Relaxed structures from a DFT study of C on Si's site next to In on Si's site in Si (Fd-3m)

They can include metastable forms and reference structures, such as a clean host or a free molecule. Learned potentials proposed many of the starting structures, and made any amorphous part.

A periodic cell (CInSi254, net moment 1 μB), relaxed in HSE06:
256
Lattice="-10.8781 10.8781 10.8781 10.8781 -10.8781 10.8781 10.8781 10.8781 -10.8781" pbc="T T T"
Si 9.519 9.516 -9.518
Si 8.16 10.875 -8.156
Si 12.232 9.514 -6.796
Si 8.149 8.153 -5.441
Si 13.594 8.159 -5.434
Si 5.45 10.878 -5.427
Si 5.437 16.308 -5.43
Si 6.79 6.79 -4.086
Si 12.232 6.798 -4.075
Si 4.08 9.517 -4.078
Si 9.509 9.516 -4.082
Si 6.818 12.235 -4.057
Si 4.076 14.953 -4.074
Si 16.314 2.716 -2.718
Si 8.15 5.434 -2.724
Si 13.595 5.431 -2.721
Si 5.439 8.155 -2.722
Si 10.863 8.157 -2.723
Si 2.72 10.879 -2.719
Si 8.192 10.878 -2.683
Si 5.444 13.596 -2.713
Si 14.955 1.358 -1.358
Si 20.395 1.357 -1.359
Si 1.361 4.079 -1.359
Si 6.789 4.07 -1.37
Si 12.227 4.076 -1.36
Si 17.676 4.075 -1.36
Si 4.078 6.789 -1.369
Si 9.508 6.792 -1.362
Si 14.948 6.795 -1.357
Si 1.36 9.52 -1.358
Si 6.8 9.516 -1.358
Si 12.222 9.504 -1.351
Si 4.078 12.238 -1.357
Si 2.721 2.717 0
Si 8.138 2.705 -0.005
Si 13.59 2.716 -0.001
Si 19.036 2.715 0.001
Si 0.004 5.439 0.001
Si 5.439 5.435 -0.003
Si 10.839 5.406 0.001
Si 16.31 5.428 -0.004
Si 13.524 8.078 -0.013
Si 2.721 8.152 -0.006
Si 8.158 8.158 0.001
Si 0.003 10.885 -0.001
Si 5.441 10.878 0.001
Si 2.719 13.612 -0.011
Si 0.013 16.337 -0.005
Si 9.515 -1.361 1.359
Si 1.363 1.355 1.36
Si 6.788 1.352 1.361
Si 12.228 1.357 1.355
Si 17.677 1.357 1.362
Si -1.353 4.072 1.357
Si 4.08 4.078 1.36
Si 9.492 4.058 1.359
Si 14.952 4.075 1.361
Si 1.361 6.798 1.362
Si 6.8 6.798 1.358
Si 12.184 6.766 1.351
Si -1.356 9.523 1.361
Si 4.079 9.515 1.356
Si 9.52 9.517 1.36
Si 1.362 12.246 1.355
Si 6.801 12.237 1.363
Si -1.339 14.983 1.359
Si 4.079 14.96 1.359
Si 1.367 17.687 1.361
Si 10.876 -2.72 2.719
Si 2.722 -0.003 2.724
Si 8.155 -0.001 2.721
Si 13.599 0 2.716
Si 0.005 2.714 2.724
Si 5.448 2.73 2.723
Si 10.872 2.717 2.718
Si 16.315 2.715 2.721
Si -2.71 5.429 2.721
Si 2.721 5.437 2.723
Si 13.586 5.438 2.71
Si 8.188 5.471 2.72
Si 0.003 8.16 2.721
Si 5.441 8.16 2.718
Si 10.958 8.248 2.716
Si 2.719 10.876 2.716
Si 8.165 10.882 2.723
Si 0.001 13.603 2.718
Si 5.438 13.598 2.719
Si 2.72 16.32 2.721
Si -0.011 19.027 2.723
Si 4.077 -4.077 4.083
Si 9.513 -4.075 4.082
Si 6.796 -1.358 4.083
Si 12.24 -1.36 4.077
Si 17.673 -1.361 4.079
Si -1.358 1.358 4.084
Si 4.083 1.365 4.082
Si 9.516 1.359 4.081
Si 14.961 1.357 4.086
Si 1.361 4.076 4.084
Si 6.817 4.1 4.078
Si 12.236 4.079 4.077
Si 17.674 4.079 4.079
Si -1.361 6.801 4.079
Si 4.08 6.802 4.079
Si 14.937 6.795 4.088
Si 9.572 6.856 4.067
Si -4.076 9.537 4.088
Si 1.362 9.514 4.086
Si 6.801 9.522 4.076
Si -1.361 12.239 4.077
Si 4.079 12.235 4.077
Si 1.359 14.959 4.081
Si -1.382 17.658 4.078
Si 5.436 -5.435 5.444
Si 10.869 -5.428 5.447
Si 8.154 -2.717 5.444
Si 13.599 -2.72 5.438
Si 0.003 -0.002 5.449
Si 5.438 0.003 5.445
Si 10.881 0 5.436
Si -2.716 2.718 5.447
Si 2.721 2.716 5.449
Si 8.161 2.726 5.44
Si 13.597 2.719 5.438
Si 0.001 5.434 5.447
Si 5.443 5.447 5.437
Si 10.885 5.457 5.429
Si -2.711 8.159 5.449
Si 8.169 8.166 5.431
Si 0 10.878 5.438
Si 5.438 10.876 5.438
Si -2.738 13.59 5.429
Si 2.719 13.594 5.436
Si 8.147 13.606 5.447
Si -0.008 16.313 5.44
Si 2.718 8.147 5.452
Si 12.247 6.857 6.74
Si -4.139 12.228 6.74
Si 9.512 -6.794 6.804
Si 6.793 -4.074 6.807
Si 12.238 -4.077 6.801
Si 4.077 -1.358 6.806
Si 9.522 -1.358 6.797
Si 1.368 1.351 6.817
Si 6.799 1.365 6.803
Si 12.238 1.361 6.799
Si -1.354 4.073 6.811
Si 4.081 4.088 6.797
Si 9.524 4.092 6.792
Si -4.083 6.801 6.798
Si 1.362 6.779 6.821
Si 6.807 6.806 6.792
Si -1.356 9.521 6.804
Si 4.079 9.517 6.8
Si 9.542 9.527 6.772
Si 1.358 12.237 6.799
Si 6.795 12.237 6.801
Si -1.374 14.951 6.792
Si 4.077 14.953 6.797
Si 13.597 -5.454 8.143
Si 13.596 5.476 8.124
Si 10.884 8.168 8.144
Si -2.757 10.878 8.124
Si 8.172 10.878 8.143
Si -5.45 13.59 8.144
Si 10.871 -8.152 8.167
Si 8.154 -5.436 8.163
Si 5.434 -2.715 8.171
Si 10.88 -2.717 8.16
Si 2.729 -0.01 8.188
Si 8.165 0.002 8.157
Si 0.01 2.709 8.18
Si 5.44 2.733 8.156
Si 10.881 2.729 8.153
Si -2.718 5.437 8.16
Si 2.718 5.405 8.195
Si 8.163 5.447 8.154
Si -5.442 8.161 8.157
Si 0.001 8.152 8.165
Si 5.441 8.157 8.156
Si 2.718 10.876 8.159
Si -0.011 13.594 8.153
Si 9.522 -4.08 9.519
Si 6.802 -1.352 9.521
Si 4.093 1.375 9.527
Si 9.521 1.369 9.518
Si -4.072 4.074 9.523
Si 6.804 4.089 9.516
Si 12.242 4.104 9.498
Si -6.797 6.8 9.515
Si -1.356 6.79 9.523
Si 4.08 6.797 9.52
Si 9.526 6.808 9.509
Si -4.082 9.516 9.515
Si 1.358 9.518 9.521
Si 6.808 9.518 9.509
Si -6.803 12.234 9.513
Si -1.386 12.233 9.498
Si -1.302 1.347 9.579
Si 1.372 4.021 9.579
Si 8.168 -2.713 10.874
Si 5.518 0.073 10.866
Si -2.707 2.713 10.886
Si 8.19 2.758 10.879
Si -5.437 5.437 10.877
Si 0.005 5.425 10.886
Si 5.439 5.438 10.879
Si -8.155 8.164 10.876
Si -2.719 8.155 10.877
Si 2.718 8.156 10.879
Si 8.162 8.158 10.875
Si -10.877 10.876 10.878
Si -5.445 10.874 10.876
Si -0.016 10.878 10.867
Si 5.444 10.876 10.873
Si 0.085 -0.005 10.977
Si 2.724 2.634 10.977
Si 6.808 -4.09 12.217
Si 6.831 1.412 12.229
Si -1.336 4.055 12.246
Si 4.08 4.076 12.238
Si -4.071 6.79 12.239
Si 1.359 6.796 12.241
Si 6.798 6.797 12.236
Si -6.796 9.514 12.239
Si 4.082 9.518 12.234
In 3.857 -1.139 12.408
Si 1.509 1.209 12.498
Si 8.159 0.01 13.588
Si 5.349 2.638 13.594
Si 0.027 2.691 13.616
Si -2.706 5.425 13.6
Si 2.714 5.431 13.601
Si 8.126 5.409 13.598
Si -5.435 8.153 13.6
Si 5.437 8.156 13.596
Si 5.524 -2.805 13.679
C 2.565 0.154 13.759
Si 1.506 -1.102 14.802
Si 3.821 1.213 14.802
Si 6.74 4.025 14.945
Si -1.37 1.374 14.971
Si -4.084 4.084 14.96
Si 1.344 4.088 14.971
Si 4.075 6.795 14.954
Si 2.714 -2.619 16.234
Si 5.338 0.005 16.234
Si 0.026 0.016 16.285
Si 2.702 2.692 16.285
Si 5.43 5.427 16.31
Si 4.07 4.055 17.65
Si 4.078 -1.36 17.67
Si 1.345 1.373 17.679
Si 2.714 0.005 19.026
Si 1.363 -1.357 20.391

A periodic cell (CInSi254, charge -1), relaxed in HSE06:
256
Lattice="-10.8781 10.8781 10.8781 10.8781 -10.8781 10.8781 10.8781 10.8781 -10.8781" pbc="T T T"
Si 9.518 9.517 -9.519
Si 8.158 10.878 -8.158
Si 12.232 9.513 -6.797
Si 8.143 8.154 -5.45
Si 13.595 8.159 -5.435
Si 5.45 10.88 -5.427
Si 5.435 16.295 -5.412
Si 6.791 6.788 -4.088
Si 12.23 6.797 -4.078
Si 4.08 9.518 -4.079
Si 9.5 9.514 -4.094
Si 6.82 12.234 -4.055
Si 4.083 14.942 -4.061
Si 16.315 2.723 -2.716
Si 8.152 5.435 -2.724
Si 13.598 5.439 -2.72
Si 5.44 8.155 -2.723
Si 10.851 8.163 -2.741
Si 2.719 10.878 -2.719
Si 8.193 10.878 -2.685
Si 5.443 13.587 -2.704
Si 14.955 1.362 -1.359
Si 1.357 4.082 -1.357
Si 6.791 4.07 -1.37
Si 12.23 4.08 -1.362
Si 4.078 6.789 -1.37
Si 9.513 6.793 -1.365
Si 14.94 6.807 -1.351
Si 1.357 9.52 -1.359
Si 6.803 9.515 -1.359
Si 12.209 9.498 -1.377
Si 4.08 12.232 -1.352
Si 0.001 -0.001 -0.001
Si 2.72 2.718 -0.001
Si 8.143 2.709 -0.004
Si 13.595 2.723 0
Si -0.004 5.442 0.002
Si 5.44 5.436 -0.004
Si 10.851 5.417 0.004
Si 13.518 8.126 -0.032
Si 2.718 8.152 -0.006
Si 8.163 8.158 -0.001
Si 5.442 10.874 0.004
Si 2.717 13.609 -0.011
Si 0.011 16.333 -0.004
Si 12.209 6.782 1.34
Si 9.518 -1.36 1.359
Si 1.363 1.356 1.361
Si 6.791 1.354 1.359
Si 12.232 1.361 1.354
Si 17.676 1.362 1.362
Si -1.358 4.077 1.364
Si 4.08 4.08 1.359
Si 9.5 4.064 1.356
Si 14.954 4.085 1.363
Si 1.357 6.8 1.362
Si 6.803 6.8 1.357
Si 4.078 9.514 1.356
Si 9.528 9.516 1.357
Si 1.358 12.243 1.354
Si 6.805 12.234 1.364
Si -1.345 14.976 1.356
Si 4.08 14.958 1.359
Si 1.366 17.685 1.359
Si 10.879 -2.721 2.719
Si 2.723 -0.003 2.722
Si 8.158 0 2.72
Si 13.601 0.002 2.716
Si 0.003 2.716 2.72
Si 5.45 2.731 2.722
Si 10.878 2.723 2.719
Si 16.317 2.723 2.722
Si -2.72 5.439 2.719
Si 2.719 5.44 2.72
Si 8.193 5.473 2.719
Si 13.601 5.459 2.716
Si -0.004 8.159 2.722
Si 5.442 8.162 2.716
Si 10.968 8.247 2.711
Si 2.717 10.875 2.716
Si 8.171 10.88 2.722
Si -0.004 13.597 2.719
Si 5.44 13.596 2.719
Si 2.719 16.318 2.72
Si -0.012 19.026 2.722
Si 4.077 -4.078 4.082
Si 9.515 -4.077 4.081
Si 6.798 -1.358 4.082
Si 12.241 -1.359 4.076
Si 17.669 -1.361 4.073
Si -1.358 1.358 4.082
Si 4.084 1.365 4.081
Si 9.52 1.363 4.078
Si 14.963 1.361 4.085
Si -4.078 4.08 4.087
Si 1.361 4.077 4.082
Si 6.82 4.103 4.076
Si 12.246 4.089 4.072
Si -1.361 6.797 4.087
Si 4.08 6.807 4.073
Si 9.579 6.859 4.065
Si -4.063 9.498 4.109
Si 1.358 9.513 4.085
Si 6.805 9.522 4.076
Si -1.37 12.23 4.072
Si 4.078 12.234 4.076
Si 1.357 14.955 4.078
Si -1.384 17.656 4.075
Si 5.437 -5.436 5.443
Si 10.873 -5.433 5.445
Si 8.155 -2.718 5.443
Si 13.598 -2.721 5.438
Si 0 -0.001 5.443
Si 5.439 0.003 5.443
Si 10.881 0 5.436
Si -2.715 2.718 5.447
Si 2.72 2.719 5.443
Si 8.163 2.727 5.438
Si 13.599 2.723 5.439
Si 0.001 5.434 5.447
Si 5.443 5.455 5.428
Si 10.889 5.458 5.428
Si 8.174 8.166 5.431
Si -0.004 10.877 5.439
Si 5.44 10.877 5.438
Si -2.739 13.587 5.428
Si 2.719 13.595 5.436
Si -0.008 16.312 5.438
Si 2.717 8.148 5.451
Si -2.698 8.163 5.466
Si 12.253 6.859 6.738
Si -4.14 12.223 6.738
Si 9.512 -6.793 6.805
Si 6.791 -4.072 6.807
Si 12.236 -4.077 6.802
Si 4.076 -1.357 6.805
Si 9.52 -1.356 6.797
Si 1.367 1.352 6.809
Si 6.801 1.367 6.8
Si 12.239 1.363 6.797
Si -1.351 4.071 6.813
Si 4.083 4.098 6.784
Si 9.527 4.093 6.79
Si -4.074 6.793 6.804
Si 1.363 6.778 6.823
Si 6.809 6.807 6.79
Si -1.345 9.514 6.817
Si 4.08 9.517 6.799
Si 9.545 9.528 6.772
Si 1.357 12.236 6.797
Si 6.796 12.24 6.802
Si -1.374 14.949 6.79
Si 4.075 14.955 6.797
Si 13.597 -5.455 8.143
Si 5.435 2.746 8.137
Si 13.598 5.473 8.124
Si 10.887 8.166 8.144
Si -2.754 10.878 8.124
Si 8.174 10.879 8.143
Si -5.447 13.589 8.143
Si 10.872 -8.153 8.165
Si 8.153 -5.434 8.164
Si 5.433 -2.713 8.172
Si 10.874 -2.718 8.162
Si 2.723 -0.003 8.178
Si 8.159 -0.001 8.159
Si 0.011 2.708 8.177
Si 10.879 2.727 8.154
Si -2.715 5.435 8.165
Si 2.72 5.404 8.193
Si 8.163 5.445 8.154
Si -5.438 8.158 8.155
Si 0.011 8.154 8.175
Si 5.443 8.157 8.155
Si 2.719 10.878 8.159
Si -0.008 13.596 8.154
Si 9.515 -9.516 9.521
Si 6.791 -6.79 9.526
Si 9.51 -4.072 9.526
Si 6.79 -1.342 9.527
Si 4.099 1.389 9.502
Si 9.517 1.367 9.517
Si -4.069 4.071 9.526
Si 6.804 4.084 9.513
Si 12.242 4.103 9.497
Si -6.796 6.8 9.514
Si -1.351 6.788 9.527
Si 4.082 6.795 9.519
Si 9.527 6.807 9.508
Si -4.08 9.515 9.514
Si 1.366 9.518 9.526
Si 6.808 9.519 9.509
Si -6.803 12.234 9.513
Si -1.384 12.234 9.497
Si -1.299 1.345 9.579
Si 1.374 4.018 9.579
Si 5.471 0.079 10.846
Si 8.155 -8.155 10.88
Si 5.433 -5.426 10.885
Si 8.145 -2.713 10.885
Si 10.874 0.003 10.878
Si -2.705 2.711 10.886
Si 8.18 2.746 10.883
Si -5.435 5.436 10.877
Si 0.008 5.424 10.886
Si 5.44 5.435 10.877
Si -8.155 8.162 10.875
Si -2.717 8.155 10.877
Si 2.723 8.155 10.882
Si 8.162 8.157 10.875
Si -5.443 10.874 10.875
Si -0.012 10.88 10.867
Si 5.445 10.879 10.872
Si 0.09 -0.009 10.967
Si 2.728 2.629 10.967
Si 9.512 -1.357 12.241
Si 6.815 1.389 12.218
Si -1.333 4.052 12.248
Si 4.081 4.07 12.236
Si -4.07 6.789 12.239
Si 1.363 6.793 12.242
Si 6.798 6.794 12.235
Si -6.795 9.514 12.239
Si 4.083 9.519 12.234
Si 6.79 -4.071 12.256
In 3.891 -1.172 12.426
Si 1.521 1.198 12.492
Si 8.139 -0.003 13.594
Si 5.35 2.629 13.589
Si 0.035 2.684 13.607
Si -2.704 5.423 13.598
Si 2.717 5.426 13.6
Si 8.124 5.404 13.597
Si -5.433 8.152 13.599
Si 5.435 8.155 13.594
Si 5.471 -2.752 13.677
C 2.562 0.157 13.755
Si 1.521 -1.106 14.796
Si 3.825 1.198 14.796
Si 6.738 4.018 14.943
Si 4.099 -4.096 14.987
Si -1.361 1.371 14.969
Si -4.082 4.082 14.96
Si 1.348 4.08 14.969
Si 4.075 6.793 14.954
Si 2.728 -2.631 16.227
Si 5.35 -0.009 16.227
Si 0.035 0.009 16.282
Si -2.726 2.725 16.323
Si 2.71 2.684 16.282
Si 5.431 5.424 16.309
Si 4.07 4.052 17.65
Si 4.082 -1.362 17.668
Si 1.348 1.371 17.678
Si 2.717 0.002 19.024
Si 1.363 -1.356 20.391

A periodic cell (CInSi254, charge -1), relaxed in DD-r2SCAN (8.5% exact exchange):
256
Lattice="-10.8755 10.8755 10.8755 10.8755 -10.8755 10.8755 10.8755 10.8755 -10.8755" pbc="T T T"
Si 9.514 9.516 -9.516
Si 8.154 10.876 -8.155
Si 12.228 9.511 -6.795
Si 8.139 8.153 -5.447
Si 13.59 8.157 -5.433
Si 5.446 10.878 -5.425
Si 10.874 10.875 -5.433
Si 5.432 16.293 -5.411
Si 6.787 6.787 -4.086
Si 12.225 6.796 -4.077
Si 4.077 9.516 -4.077
Si 9.496 9.513 -4.092
Si 6.816 12.232 -4.054
Si 4.081 14.94 -4.059
Si 16.31 2.723 -2.715
Si 8.149 5.434 -2.722
Si 13.594 5.438 -2.718
Si 5.437 8.154 -2.721
Si 10.847 8.161 -2.739
Si 2.717 10.877 -2.717
Si 8.188 10.876 -2.685
Si 5.44 13.585 -2.702
Si 14.95 1.363 -1.357
Si 1.355 4.082 -1.356
Si 6.787 4.07 -1.369
Si 12.225 4.08 -1.36
Si 4.075 6.788 -1.368
Si 9.509 6.792 -1.364
Si 1.355 9.518 -1.357
Si 6.799 9.513 -1.357
Si 12.204 9.497 -1.375
Si 4.077 12.23 -1.351
Si 14.934 6.807 -1.35
Si -0.001 0 0
Si 2.718 2.718 0
Si 8.139 2.709 -0.003
Si 13.59 2.723 0.001
Si 5.437 5.435 -0.002
Si 10.847 5.417 0.006
Si 13.512 8.124 -0.032
Si 2.716 8.151 -0.005
Si 8.159 8.156 0
Si 5.439 10.872 0.005
Si 2.715 13.606 -0.009
Si 0.009 16.329 -0.003
Si 12.204 6.781 1.341
Si 4.08 -1.363 1.361
Si 9.514 -1.359 1.36
Si 14.956 -1.358 1.357
Si 1.361 1.357 1.361
Si 6.788 1.354 1.36
Si 12.228 1.361 1.355
Si 17.67 1.363 1.362
Si -1.359 4.077 1.365
Si 4.077 4.079 1.36
Si 9.496 4.064 1.357
Si 14.949 4.085 1.364
Si 1.355 6.799 1.362
Si 6.799 6.799 1.357
Si 4.076 9.513 1.357
Si 9.524 9.514 1.358
Si 1.356 12.241 1.355
Si 6.801 12.232 1.365
Si -1.346 14.973 1.356
Si 4.077 14.955 1.36
Si 1.363 17.681 1.36
Si 10.875 -2.719 2.719
Si 2.72 -0.003 2.722
Si 8.154 0.001 2.72
Si 13.596 0.003 2.717
Si 0.001 2.716 2.72
Si 5.446 2.731 2.722
Si 10.874 2.723 2.719
Si 16.311 2.723 2.723
Si -2.72 5.438 2.719
Si 2.717 5.439 2.72
Si 8.188 5.472 2.72
Si 13.596 5.458 2.717
Si -0.006 8.157 2.723
Si 5.439 8.161 2.716
Si 10.962 8.245 2.712
Si 2.715 10.873 2.717
Si 8.167 10.878 2.722
Si -0.006 13.595 2.719
Si 5.437 13.594 2.719
Si 2.717 16.314 2.72
Si -0.013 19.022 2.722
Si 4.075 -4.077 4.082
Si 9.511 -4.075 4.082
Si 6.794 -1.357 4.082
Si 12.237 -1.358 4.076
Si 17.663 -1.36 4.074
Si -1.359 1.359 4.082
Si 4.082 1.366 4.081
Si 9.516 1.363 4.078
Si 14.957 1.361 4.085
Si -4.078 4.08 4.087
Si 1.359 4.077 4.082
Si 6.816 4.102 4.076
Si 12.241 4.089 4.072
Si -1.362 6.796 4.087
Si 4.077 6.806 4.074
Si 9.574 6.857 4.065
Si -4.063 9.497 4.109
Si 1.356 9.511 4.085
Si 6.801 9.521 4.076
Si -1.371 12.228 4.072
Si 4.076 12.232 4.076
Si 1.355 14.952 4.078
Si -1.385 17.653 4.076
Si 5.434 -5.434 5.442
Si 10.868 -5.431 5.444
Si 8.152 -2.717 5.443
Si 13.593 -2.719 5.438
Si 5.436 0.003 5.443
Si 10.877 0.001 5.436
Si -2.716 2.718 5.446
Si 2.718 2.719 5.443
Si 8.159 2.727 5.437
Si 13.594 2.723 5.439
Si 0 5.434 5.446
Si 5.44 5.454 5.429
Si 10.884 5.457 5.428
Si 8.17 8.165 5.431
Si -0.006 10.875 5.439
Si 5.437 10.875 5.438
Si -2.739 13.584 5.428
Si 2.717 13.592 5.436
Si 8.149 13.6 5.444
Si -0.01 16.309 5.437
Si 2.715 8.147 5.45
Si -2.699 8.162 5.465
Si 12.248 6.858 6.738
Si -4.14 12.221 6.738
Si 9.508 -6.79 6.805
Si 6.788 -4.07 6.807
Si 12.231 -4.075 6.801
Si 4.073 -1.356 6.804
Si 9.516 -1.355 6.796
Si 1.365 1.352 6.808
Si 6.797 1.368 6.799
Si 12.234 1.363 6.796
Si -1.353 4.07 6.812
Si 4.08 4.097 6.783
Si 9.523 4.093 6.79
Si -4.075 6.792 6.803
Si 1.361 6.777 6.822
Si 6.806 6.806 6.79
Si -1.347 9.513 6.816
Si 4.077 9.516 6.799
Si 9.541 9.526 6.771
Si 1.355 12.234 6.796
Si 6.793 12.238 6.801
Si -1.375 14.946 6.79
Si 4.072 14.952 6.796
Si 13.592 -5.452 8.142
Si 5.432 2.746 8.137
Si 13.593 5.472 8.124
Si 10.882 8.165 8.143
Si -2.754 10.876 8.124
Si 8.17 10.877 8.142
Si -5.448 13.587 8.143
Si 10.868 -8.151 8.164
Si 8.149 -5.432 8.163
Si 5.429 -2.712 8.171
Si 10.87 -2.717 8.161
Si 2.72 -0.003 8.177
Si 8.155 0 8.157
Si 0.009 2.709 8.176
Si 10.875 2.727 8.153
Si -2.716 5.434 8.164
Si 2.718 5.405 8.191
Si 8.159 5.445 8.154
Si -5.439 8.156 8.154
Si 0.009 8.153 8.173
Si 5.44 8.156 8.155
Si 2.717 10.876 8.158
Si -0.009 13.593 8.153
Si 9.511 -9.513 9.519
Si 6.788 -6.788 9.525
Si 9.505 -4.07 9.525
Si 6.786 -1.341 9.526
Si 4.096 1.389 9.501
Si 9.514 1.368 9.515
Si -4.07 4.07 9.525
Si 6.801 4.084 9.512
Si 12.237 4.102 9.497
Si -6.796 6.799 9.513
Si -1.353 6.787 9.525
Si 4.08 6.794 9.518
Si 9.523 6.806 9.507
Si -4.081 9.513 9.513
Si 1.363 9.516 9.525
Si 6.805 9.518 9.508
Si -6.803 12.232 9.511
Si -1.385 12.232 9.497
Si -1.301 1.346 9.577
Si 1.372 4.019 9.577
Si 5.469 0.081 10.844
Si 8.152 -8.153 10.878
Si 5.429 -5.424 10.883
Si 10.87 -5.434 10.878
Si 8.141 -2.712 10.883
Si 10.87 0.003 10.877
Si -2.706 2.711 10.884
Si 8.176 2.746 10.881
Si -5.436 5.435 10.875
Si 0.007 5.423 10.885
Si 5.437 5.434 10.876
Si -8.155 8.161 10.874
Si -2.718 8.154 10.875
Si 2.721 8.154 10.881
Si 8.158 8.156 10.873
Si -5.443 10.872 10.874
Si -0.013 10.878 10.866
Si 5.442 10.877 10.871
Si 0.087 -0.008 10.964
Si 2.725 2.631 10.964
Si 9.508 -1.356 12.239
Si 6.812 1.389 12.217
Si -1.334 4.052 12.246
Si 4.079 4.07 12.234
Si -4.071 6.788 12.237
Si 1.361 6.792 12.24
Si 6.794 6.794 12.233
Si 6.787 -4.069 12.254
In 3.895 -1.177 12.418
Si 1.519 1.199 12.488
Si 8.136 -0.002 13.592
Si 5.348 2.631 13.587
Si 0.034 2.684 13.604
Si -2.705 5.423 13.596
Si 2.715 5.426 13.598
Si 8.122 5.405 13.595
Si -5.434 8.151 13.596
Si 5.432 8.154 13.592
Si 5.469 -2.751 13.676
C 2.561 0.157 13.751
Si 1.519 -1.106 14.794
Si 3.824 1.199 14.794
Si 6.736 4.019 14.941
Si 4.096 -4.094 14.984
Si -1.362 1.372 14.966
Si -4.082 4.082 14.957
Si 1.346 4.08 14.966
Si 4.072 6.792 14.952
Si 2.726 -2.631 16.226
Si 5.349 -0.008 16.226
Si 0.034 0.009 16.279
Si 2.708 2.684 16.279
Si 5.428 5.423 16.306
Si 4.067 4.052 17.647
Si 4.079 -1.361 17.664
Si 1.346 1.372 17.675
Si 2.715 0.003 19.021
Si 1.361 -1.355 20.387
